Relaxed surfaces of Ba3Sc2Cu6In2O5 (Pmm2)

Miller indices refer to the conventional cell with roughly a = 4.1 Å, b = 17.5 Å, c = 4.2 Å. A slab's termination, or an adsorbate's site, needn't be the most stable one. Unless it was free, the lattice is the bulk crystal's, which may come from another functional.

A (010) slab with Ba3Sc2O5 beyond the crystal's formula (Ba6Cu6In2O10Sc4), relaxed in PBEsol:
28
Lattice="4.1267 0 0 0 4.2325 0 0 0 40.9324" pbc="T T F"
Ba 2.063 2.112 8.004
O 2.063 4.228 9.51
O 0 2.112 9.586
Sc 0 4.229 9.91
O 0 4.228 11.86
Ba 2.063 2.113 12.013
Sc 0 4.229 13.861
O 0 2.11 14.001
O 2.063 4.222 14.058
Ba 2.063 2.109 15.789
In 0 0.003 17.666
Cu 0 2.11 19.2
Cu 2.063 3.55 19.189
Cu 0 0 20.466
Cu 2.063 1.438 20.466
Cu 0 2.11 21.733
Cu 2.063 3.55 21.744
In 0 0.003 23.267
Ba 2.063 2.109 25.144
O 0 2.11 26.932
O 2.063 4.222 26.874
Sc 0 4.229 27.071
Ba 2.063 2.113 28.919
O 0 4.228 29.072
Sc 0 4.229 31.022
O 0 2.112 31.346
O 2.063 4.228 31.423
Ba 2.063 2.112 32.928

A (010) slab with Ba4O4 beyond the crystal's formula (Ba10Cu12In4O14Sc4), relaxed in PBEsol:
44
Lattice="4.2325 0 0 0 8.2534 0 0 0 40.9324" pbc="T T F"
Ba 0.194 0.254 9.166
O 2.311 1.288 9.484
O 0.194 8.031 11.606
Ba 2.311 2.194 11.792
O 0.194 4.222 11.776
Ba 2.311 6.12 12.017
Sc 0.194 8.236 13.561
Sc 0.194 4.133 13.697
O 2.31 8.22 13.845
O 0.192 2.039 13.903
O 2.31 4.173 13.988
O 0.191 6.21 14.037
Ba 2.311 2.029 15.55
Ba 2.306 6.22 15.685
In 0.197 4.061 17.642
In 0.204 0.066 17.672
Cu 3.663 2.068 19.205
Cu 2.291 4.148 19.194
Cu 3.775 6.188 19.169
Cu 2.296 8.234 19.213
Cu 1.563 2.063 20.466
Cu 0.177 4.135 20.457
Cu 1.652 6.19 20.466
Cu 0.177 8.245 20.475
Cu 3.663 2.059 21.728
Cu 2.296 4.146 21.719
Cu 2.291 8.232 21.739
Cu 3.775 6.192 21.764
In 0.197 0.066 23.291
In 0.204 4.061 23.26
Ba 2.306 6.16 25.247
Ba 2.311 2.098 25.383
O 0.191 6.17 26.895
O 2.31 8.207 26.945
O 0.192 2.088 27.029
O 2.31 4.16 27.087
Sc 0.194 8.247 27.235
Sc 0.194 4.144 27.372
Ba 2.311 6.26 28.915
Ba 2.311 1.933 29.14
O 0.194 8.158 29.157
O 0.194 4.349 29.326
O 2.311 2.839 31.448
Ba 0.194 3.872 31.767

A (010) slab with Ba2Cu6In2 beyond the crystal's formula (Ba5Cu12In4O5Sc2), relaxed in PBEsol:
28
Lattice="4.1267 0 0 0 4.2325 0 0 0 42.8358" pbc="T T F"
Ba 2.063 2.03 8.353
In 0 4.189 9.946
Cu 0 2.077 11.465
Cu 2.063 3.552 11.469
Cu 0 4.219 12.742
Cu 2.063 1.436 12.762
Cu 0 2.111 14.001
Cu 2.063 3.543 14.021
In 0 0.018 15.538
Ba 2.063 2.13 17.545
O 2.063 0.011 19.16
O 0 2.131 19.232
Sc 0 0.016 19.452
O 0 0.015 21.418
Ba 2.063 2.134 21.418
Sc 0 0.016 23.384
O 0 2.131 23.604
O 2.063 0.011 23.676
Ba 2.063 2.13 25.29
In 0 0.018 27.298
Cu 0 2.111 28.835
Cu 2.063 3.543 28.815
Cu 2.063 1.436 30.074
Cu 0 4.219 30.094
Cu 0 2.077 31.371
Cu 2.063 3.552 31.367
In 0 4.189 32.89
Ba 2.063 2.03 34.483
